Relaxed surfaces of Zr5Sb4 (P63/mcm)

Miller indices refer to the conventional cell with roughly a = 8.8 Å, c = 6.0 Å. A slab's termination, or an adsorbate's site, needn't be the most stable one. Unless it was free, the lattice is the bulk crystal's, which may come from another functional.

A (0001) slab (32 Sb and 40 Zr atoms), relaxed in r2SCAN:
72
Lattice="8.8213 0 0 0 15.2789 0 0 0 26.8846" pbc="T T F"
Sb 4.354 7.63 7.38
Zr 4.429 2.548 7.825
Zr 8.806 10.19 7.818
Sb 5.507 15.237 8.741
Sb 1.662 2.914 8.771
Sb 6.174 4.683 8.81
Sb 0.93 7.607 8.829
Sb 6.073 10.641 8.796
Sb 1.709 12.4 8.755
Zr 3.275 5.367 9.13
Zr 2.996 9.765 9.132
Zr 6.853 7.758 9.161
Zr 2.62 0.082 9.25
Zr 7.513 2.162 9.274
Zr 7.614 13.043 9.272
Zr 0.025 5.078 10.329
Zr 4.392 12.75 10.33
Sb 0.051 15.273 10.328
Sb 4.352 7.643 10.408
Zr 4.428 2.525 10.567
Zr 8.801 10.209 10.565
Zr 1.221 2.135 11.934
Zr 5.665 5.49 11.91
Zr 1.88 7.604 11.916
Zr 5.601 9.833 11.901
Zr 1.289 13.175 11.928
Zr 6.394 15.24 11.919
Sb 7.117 2.98 12.017
Sb 2.678 4.653 11.966
Sb 7.802 7.638 11.972
Sb 2.678 10.628 11.966
Sb 7.103 12.306 12.02
Sb 3.492 15.271 12.011
Zr 8.815 5.096 13.389
Sb 4.389 7.646 13.403
Zr 4.416 12.731 13.397
Zr 4.417 2.543 13.496
Zr 8.816 10.187 13.488
Sb 0.021 15.273 13.481
Sb 5.43 0.001 14.913
Sb 1.733 2.986 14.919
Sb 6.115 4.66 14.868
Sb 0.918 7.648 14.874
Sb 6.129 10.613 14.864
Sb 1.732 12.29 14.919
Zr 2.53 0.036 14.969
Zr 7.567 2.149 14.975
Zr 3.19 5.504 14.951
Zr 6.838 7.678 14.965
Zr 3.121 9.743 14.956
Zr 7.631 13.085 14.984
Zr 8.804 5.114 16.318
Zr 4.431 12.709 16.319
Sb 0.059 15.275 16.477
Zr 4.386 2.561 16.556
Sb 4.359 7.646 16.557
Zr 0.019 10.168 16.554
Zr 5.719 5.478 17.611
Zr 1.791 7.557 17.635
Zr 5.618 9.875 17.613
Zr 6.379 15.16 17.723
Zr 1.136 2.272 17.755
Zr 1.415 13.153 17.752
Sb 3.481 0.033 18.055
Sb 7.057 2.957 18.074
Sb 2.748 4.726 18.114
Sb 7.725 7.681 18.144
Sb 2.702 10.518 18.129
Sb 7.159 12.278 18.088
Zr 8.803 5.092 19.06
Zr 4.426 12.729 19.067
Sb 0.057 0.01 19.505

A (0001) slab with H added as an adsorbate (1 H, 32 Sb and 40 Zr atoms), relaxed in r2SCAN with the first 39 atoms held:
73
Lattice="8.8213 0 0 0 15.2789 0 0 0 26.8846" pbc="T T F"
Sb 4.354 7.63 6.13
Zr 4.429 2.548 6.575
Zr 8.806 10.19 6.568
Sb 1.662 2.914 7.521
Sb 6.073 10.641 7.546
Sb 1.709 12.4 7.505
Sb 5.507 15.237 7.491
Sb 6.174 4.683 7.56
Sb 0.93 7.607 7.579
Zr 3.275 5.367 7.88
Zr 6.853 7.758 7.911
Zr 2.996 9.765 7.882
Zr 2.62 0.082 8
Zr 7.513 2.162 8.024
Zr 7.614 13.043 8.022
Zr 0.025 5.078 9.079
Zr 4.392 12.75 9.08
Sb 0.051 15.273 9.078
Sb 4.352 7.643 9.158
Zr 4.428 2.525 9.317
Zr 8.801 10.209 9.315
Zr 1.221 2.135 10.684
Sb 2.678 4.653 10.716
Zr 5.665 5.49 10.66
Zr 1.88 7.604 10.666
Sb 7.802 7.638 10.722
Zr 5.601 9.833 10.651
Sb 2.678 10.628 10.716
Zr 1.289 13.175 10.678
Zr 6.394 15.24 10.669
Sb 7.117 2.98 10.767
Sb 7.103 12.306 10.77
Sb 3.492 15.271 10.761
Zr 8.815 5.096 12.139
Zr 4.416 12.731 12.147
Zr 4.417 2.543 12.246
Sb 4.389 7.646 12.153
Zr 8.816 10.187 12.238
Sb 0.021 15.273 12.231
Sb 6.124 4.662 13.608
Sb 6.127 10.613 13.609
Zr 2.535 0.033 13.72
Zr 7.574 2.155 13.724
Sb 1.734 2.986 13.663
Zr 3.193 5.507 13.688
Sb 0.918 7.647 13.677
Zr 6.815 7.678 13.702
Zr 3.12 9.747 13.703
Sb 1.734 12.294 13.662
Zr 7.634 13.079 13.727
Sb 5.439 15.276 13.666
Zr 8.812 5.115 15.078
Zr 4.428 12.712 15.071
Sb 0.057 15.266 15.216
Zr 4.43 2.528 15.294
Sb 4.315 7.65 15.325
Zr 0.031 10.167 15.295
Zr 5.716 5.476 16.339
Zr 5.598 9.887 16.349
Zr 1.148 2.237 16.501
Zr 1.793 7.44 16.545
Zr 1.425 13.157 16.501
Zr 6.394 15.171 16.479
Sb 7.67 7.7 16.747
Sb 3.493 0.031 16.806
Sb 7.109 2.998 16.842
Sb 2.819 4.62 16.799
Sb 7.153 12.282 16.829
Sb 2.693 10.517 16.885
Zr 0.088 5.247 17.829
Zr 4.422 12.73 17.821
Sb 0.063 15.266 18.258
H 1.269 6.8 18.386

A (0001) slab with H added as an adsorbate (1 H, 32 Sb and 40 Zr atoms), relaxed in r2SCAN with the first 39 atoms held:
73
Lattice="8.8213 0 0 0 15.2789 0 0 0 26.8846" pbc="T T F"
Sb 4.354 7.63 6.13
Zr 4.429 2.548 6.575
Zr 8.806 10.19 6.568
Sb 1.662 2.914 7.521
Sb 6.073 10.641 7.546
Sb 1.709 12.4 7.505
Sb 5.507 15.237 7.491
Sb 6.174 4.683 7.56
Sb 0.93 7.607 7.579
Zr 3.275 5.367 7.88
Zr 6.853 7.758 7.911
Zr 2.996 9.765 7.882
Zr 2.62 0.082 8
Zr 7.513 2.162 8.024
Zr 7.614 13.043 8.022
Zr 0.025 5.078 9.079
Zr 4.392 12.75 9.08
Sb 0.051 15.273 9.078
Sb 4.352 7.643 9.158
Zr 4.428 2.525 9.317
Zr 8.801 10.209 9.315
Zr 1.221 2.135 10.684
Sb 2.678 4.653 10.716
Zr 5.665 5.49 10.66
Zr 1.88 7.604 10.666
Sb 7.802 7.638 10.722
Zr 5.601 9.833 10.651
Sb 2.678 10.628 10.716
Zr 1.289 13.175 10.678
Zr 6.394 15.24 10.669
Sb 7.117 2.98 10.767
Sb 7.103 12.306 10.77
Sb 3.492 15.271 10.761
Zr 8.815 5.096 12.139
Zr 4.416 12.731 12.147
Zr 4.417 2.543 12.246
Sb 4.389 7.646 12.153
Zr 8.816 10.187 12.238
Sb 0.021 15.273 12.231
Sb 6.117 4.66 13.615
Sb 0.918 7.644 13.617
Sb 6.128 10.611 13.611
Zr 2.531 0.035 13.722
Sb 5.433 0.001 13.66
Zr 7.577 2.155 13.739
Sb 1.729 2.989 13.671
Zr 3.18 5.506 13.71
Zr 6.84 7.671 13.718
Zr 3.117 9.743 13.708
Sb 1.736 12.292 13.663
Zr 7.633 13.081 13.735
Zr 8.804 5.123 15.062
Zr 4.433 12.712 15.068
Sb 0.062 15.264 15.234
Zr 4.384 2.566 15.304
Sb 4.358 7.648 15.301
Zr 0.023 10.169 15.299
Zr 5.711 5.48 16.356
Zr 1.79 7.562 16.383
Zr 5.62 9.871 16.356
Zr 1.147 2.261 16.498
Zr 1.436 13.145 16.496
Zr 6.379 15.172 16.466
Sb 3.486 0.037 16.806
Sb 7.072 2.975 16.817
Sb 2.731 4.728 16.846
Sb 7.15 12.281 16.829
Sb 7.729 7.682 16.871
Sb 2.707 10.511 16.878
Zr 4.421 12.729 17.82
Zr 8.801 5.119 17.909
Sb 0.064 15.268 18.232
H 0.049 5.224 19.792
